Relaxed structures: Cmcm YGe3(010) on F-43m BAs(110)

6 cells of YGe3(010) on 6 of BAs(110), with [100] along [1-1-1]; the film is strained by +3.5% and +0.4% in the plane and −1.1% along its normal. The learned potential PET-MAD placed the film on the substrate, for up to three pairs of terminations. DFT then relaxed up to 6 Å on each side of the interface, with the rest of the substrate held and the rest of the film rigid, and the same atoms of each slab alone.

The interface (84 As, 84 B, 72 Ge and 24 Y atoms), relaxed in r2SCAN+rVV10:
264
Lattice="6.7606 4.7805 0 -6.7606 9.5609 0 0 0 56" pbc="T T F"
As -0.004 1.116 6.929
As -3.384 5.897 6.929
As -0.004 5.897 6.929
As 3.377 5.897 6.929
As -3.384 10.677 6.929
As -0.004 10.677 6.929
B 1.687 2.119 7.456
B -1.693 6.899 7.456
B 1.687 6.899 7.456
B 5.068 6.899 7.456
B -1.693 11.68 7.456
B 1.687 11.68 7.456
As -1.69 3.611 8.771
As 1.69 3.611 8.771
As 5.07 3.611 8.771
B -0.001 4.776 8.755
B 3.379 4.776 8.755
As -5.071 8.392 8.771
As -1.69 8.392 8.771
As 1.69 8.392 8.771
B -3.381 9.556 8.755
B -0.001 9.556 8.755
B 3.379 9.556 8.755
B -0.001 14.337 8.755
As 0.003 1.188 10.457
B 1.693 2.383 10.473
As -3.378 5.969 10.457
As 0.003 5.969 10.457
As 3.383 5.969 10.457
B -1.688 7.164 10.473
B 1.693 7.164 10.473
B 5.073 7.164 10.473
As -3.378 10.749 10.457
As 0.003 10.749 10.457
B -1.688 11.944 10.473
B 1.693 11.944 10.473
B 0 0 12.149
As -1.69 3.585 12.149
As 1.69 3.585 12.149
As 5.07 3.585 12.149
B -3.38 4.78 12.149
B 0 4.781 12.149
B 3.38 4.78 12.149
As -5.07 8.366 12.149
As -1.69 8.366 12.149
As 1.69 8.366 12.149
B -3.38 9.561 12.149
B 0 9.561 12.149
As 0 1.195 13.839
B -1.69 2.39 13.839
B 1.69 2.39 13.839
As -3.38 5.976 13.839
As 0 5.976 13.839
As 3.38 5.976 13.839
B -5.07 7.171 13.839
B -1.69 7.171 13.839
B 1.69 7.171 13.839
As -3.38 10.756 13.839
As 0 10.756 13.839
B -1.69 11.951 13.839
B 0 0 15.529
As -1.69 3.585 15.529
As 1.69 3.585 15.529
As 5.07 3.585 15.529
B -3.38 4.78 15.529
B 0 4.781 15.529
B 3.38 4.78 15.529
As -5.07 8.366 15.529
As -1.69 8.366 15.529
As 1.69 8.366 15.529
B -3.38 9.561 15.529
B 0 9.561 15.529
As 0 1.195 17.219
B -1.69 2.39 17.219
B 1.69 2.39 17.219
As -3.38 5.976 17.219
As 0 5.976 17.219
As 3.38 5.976 17.219
B -5.07 7.171 17.219
B -1.69 7.171 17.219
B 1.69 7.171 17.219
As -3.38 10.756 17.219
As 0 10.756 17.219
B -1.69 11.951 17.219
B 0 0 18.91
As -1.69 3.585 18.91
As 1.69 3.585 18.91
As 5.07 3.585 18.91
B -3.38 4.78 18.91
B 0 4.781 18.91
B 3.38 4.78 18.91
As -5.07 8.366 18.91
As -1.69 8.366 18.91
As 1.69 8.366 18.91
B -3.38 9.561 18.91
B 0 9.561 18.91
As 0 1.195 20.6
B -1.69 2.39 20.6
B 1.69 2.39 20.6
As -3.38 5.976 20.6
As 0 5.976 20.6
As 3.38 5.976 20.6
B -5.07 7.171 20.6
B -1.69 7.171 20.6
B 1.69 7.171 20.6
As -3.38 10.756 20.6
As 0 10.756 20.6
B -1.69 11.951 20.6
B 0 0 22.29
As -1.69 3.585 22.29
As 1.69 3.585 22.29
As 5.07 3.585 22.29
B -3.38 4.78 22.29
B 0 4.781 22.29
B 3.38 4.78 22.29
As -5.07 8.366 22.29
As -1.69 8.366 22.29
As 1.69 8.366 22.29
B -3.38 9.561 22.29
B 0 9.561 22.29
As 0 1.195 23.98
B -1.69 2.39 23.98
B 1.69 2.39 23.98
As -3.38 5.976 23.98
As 0 5.976 23.98
As 3.38 5.976 23.98
B -5.07 7.171 23.98
B -1.69 7.171 23.98
B 1.69 7.171 23.98
As -3.38 10.756 23.98
As 0 10.756 23.98
B -1.69 11.951 23.98
B 0.009 4.761 25.649
As -1.707 8.384 25.647
As 1.688 8.374 25.635
B 3.376 9.554 25.645
B -0.001 0.006 25.689
As -1.686 3.585 25.65
As 1.701 3.574 25.684
B 3.388 4.775 25.686
As -5.085 8.368 25.677
B -3.4 9.575 25.693
B -0.015 9.561 25.664
As -1.695 13.139 25.68
B -1.673 2.389 27.333
As -3.395 5.986 27.304
As -0.004 6.001 27.28
B 1.699 7.149 27.274
B -1.702 7.15 27.27
B 1.657 11.907 27.34
As 0.011 1.209 27.399
B 1.683 2.417 27.425
As 3.397 6.001 27.372
As -3.389 10.727 27.444
As -0.033 10.736 27.37
B -1.712 11.932 27.377
As -1.689 3.687 28.922
As 1.709 8.37 28.886
B 3.345 9.566 28.942
As 5.046 3.645 29.009
As 1.643 3.785 29.044
B -0.084 4.958 29.035
As -1.638 8.206 29.007
As -5.106 8.298 29.026
B -0.02 9.454 28.979
B 3.382 4.856 29.104
B -3.374 9.377 29.091
B 0.01 14.314 29.07
Ge -0.783 6.316 30.605
Ge 0.056 0.953 30.902
Ge -3.203 5.604 30.859
Ge 0.018 10.185 30.911
Ge -3.404 10.348 30.893
Ge -1.666 11.929 31.042
Ge -1.646 2.642 31.101
Ge 1.769 2.574 31.095
Ge 3.364 5.769 31.064
Ge 1.471 7.469 31.165
Ge 1.678 11.934 31.254
Ge 2.975 8.834 32.766
Ge -0.697 9.027 33.078
Ge 0.619 0.542 33.299
Ge -1.225 3.703 33.297
Ge 1.86 5.811 33.334
Ge -0.77 6.393 33.253
Ge -3.224 9.8 33.3
Ge 0.254 12.455 33.315
Ge -2.318 12.574 33.305
Ge 1.439 3.34 33.371
Ge 4.626 5.589 33.42
Ge -3.191 7.266 33.371
Ge 1.395 10.353 34.052
Y -0.276 2.082 35.594
Y 3.105 4.472 35.594
Y -2.529 5.269 35.594
Y 0.851 7.659 35.594
Y -4.783 8.456 35.594
Y -1.402 10.846 35.594
Ge 0.289 4.871 36.51
Ge 3.669 7.261 36.51
Ge -1.965 8.058 36.51
Ge 1.416 10.448 36.51
Ge -4.218 11.245 36.51
Ge -0.838 13.635 36.51
Ge 1.415 3.279 38.121
Ge 4.795 5.669 38.121
Ge -0.839 6.465 38.121
Ge 2.541 8.856 38.121
Ge -3.092 9.652 38.121
Ge 0.288 12.043 38.121
Y -1.403 3.676 39.039
Y 1.977 6.067 39.039
Y -3.657 6.863 39.039
Y -0.276 9.254 39.039
Y -5.91 10.05 39.039
Y -2.53 12.441 39.039
Ge 0.286 4.875 41.25
Ge 3.666 7.266 41.25
Ge -1.967 8.062 41.25
Ge 1.413 10.453 41.25
Ge -4.221 11.249 41.25
Ge -0.841 13.639 41.25
Ge -0.275 2.081 41.319
Ge 3.105 4.471 41.319
Ge -2.529 5.268 41.319
Ge 0.851 7.658 41.319
Ge -4.782 8.455 41.319
Ge -1.402 10.845 41.319
Ge 0.29 4.868 43.716
Ge 3.67 7.258 43.716
Ge -1.964 8.055 43.716
Ge 1.416 10.445 43.716
Ge -4.217 11.242 43.716
Ge -0.837 13.632 43.716
Ge -0.277 2.084 43.786
Ge 3.103 4.474 43.786
Ge -2.531 5.271 43.786
Ge 0.85 7.661 43.786
Ge -4.784 8.458 43.786
Ge -1.404 10.848 43.786
Y 1.416 3.276 45.958
Y 4.796 5.666 45.958
Y -0.838 6.463 45.958
Y 2.543 8.853 45.958
Y -3.091 9.65 45.958
Y 0.289 12.04 45.958
Ge -1.398 3.675 46.928
Ge 1.982 6.065 46.928
Ge -3.652 6.862 46.928
Ge -0.272 9.252 46.928
Ge -5.906 10.049 46.928
Ge -2.525 12.439 46.928
Ge -0.271 2.083 48.671
Ge 3.109 4.474 48.671
Ge -2.525 5.27 48.671
Ge 0.856 7.66 48.671
Ge -4.778 8.457 48.671
Ge -1.398 10.848 48.671
Y 0.293 4.873 49.087
Y 3.673 7.263 49.087
Y -1.961 8.06 49.087
Y 1.42 10.45 49.087
Y -4.214 11.247 49.087
Y -0.834 13.637 49.087

The strained slab of Cmcm YGe3(010) alone (72 Ge and 24 Y atoms), relaxed in r2SCAN+rVV10:
96
Lattice="6.7606 4.7805 0 -6.7606 9.5609 0 0 0 32" pbc="T T F"
Ge 1.093 0.773 6.777
Ge 4.473 3.164 6.777
Ge -1.268 3.496 6.8
Ge 2.112 5.887 6.801
Ge -4.006 6.954 6.768
Ge -0.626 9.345 6.768
Ge 1.371 3.386 6.975
Ge 4.752 5.776 6.975
Ge -0.293 6.795 6.996
Ge 3.087 9.184 6.996
Ge -3.189 9.382 6.987
Ge 0.191 11.773 6.987
Ge -1.385 3.734 9.286
Ge 1.994 6.125 9.286
Ge -3.664 6.884 9.251
Ge -0.283 9.274 9.25
Ge -5.986 10.033 9.285
Ge -2.605 12.424 9.285
Ge -0.948 6.45 9.447
Ge 2.433 8.841 9.447
Ge 1.452 3.267 9.462
Ge 4.832 5.657 9.462
Ge -3.181 9.755 9.459
Ge 0.199 12.145 9.459
Y -0.32 2.09 11.65
Y 3.06 4.48 11.65
Y -2.574 5.277 11.65
Y 0.807 7.667 11.65
Y -4.827 8.463 11.65
Y -1.447 10.854 11.65
Ge 0.244 4.878 12.566
Ge 3.625 7.268 12.566
Ge -2.009 8.065 12.566
Ge 1.371 10.455 12.566
Ge -4.263 11.252 12.566
Ge -0.882 13.642 12.566
Ge 1.37 3.286 14.176
Ge 4.75 5.676 14.176
Ge -0.883 6.473 14.176
Ge 2.497 8.863 14.176
Ge -3.137 9.66 14.176
Ge 0.243 12.05 14.176
Y -1.448 3.684 15.095
Y 1.933 6.074 15.095
Y -3.701 6.871 15.095
Y -0.321 9.261 15.095
Y -5.955 10.058 15.095
Y -2.575 12.448 15.095
Ge 0.242 4.883 17.305
Ge 3.622 7.273 17.305
Ge -2.012 8.07 17.305
Ge 1.368 10.46 17.305
Ge -4.266 11.257 17.305
Ge -0.885 13.647 17.305
Ge -0.32 2.088 17.375
Ge 3.06 4.479 17.375
Ge -2.574 5.275 17.375
Ge 0.807 7.666 17.375
Ge -4.827 8.462 17.375
Ge -1.447 10.853 17.375
Ge -0.322 2.092 19.841
Ge 3.059 4.482 19.841
Ge 0.245 4.875 19.772
Ge -2.575 5.279 19.841
Ge 3.625 7.266 19.772
Ge 0.805 7.669 19.841
Ge -2.008 8.062 19.772
Ge -4.829 8.466 19.841
Ge 1.372 10.453 19.772
Ge -1.448 10.856 19.841
Ge -4.262 11.249 19.772
Ge -0.882 13.64 19.772
Y 1.371 3.284 22.013
Y 4.752 5.674 22.013
Y -0.882 6.471 22.013
Y 2.498 8.861 22.013
Y -3.136 9.658 22.013
Y 0.245 12.048 22.013
Ge -1.443 3.683 22.983
Ge 1.937 6.073 22.983
Ge -3.697 6.87 22.983
Ge -0.316 9.26 22.983
Ge -5.95 10.057 22.983
Ge -2.57 12.447 22.983
Ge -0.316 2.091 24.727
Ge 3.065 4.481 24.727
Ge -2.569 5.278 24.727
Ge 0.811 7.668 24.727
Ge -4.823 8.465 24.727
Ge -1.442 10.855 24.727
Y 0.248 4.881 25.142
Y 3.629 7.271 25.142
Y -2.005 8.068 25.142
Y 1.375 10.458 25.142
Y -4.259 11.255 25.142
Y -0.878 13.645 25.142
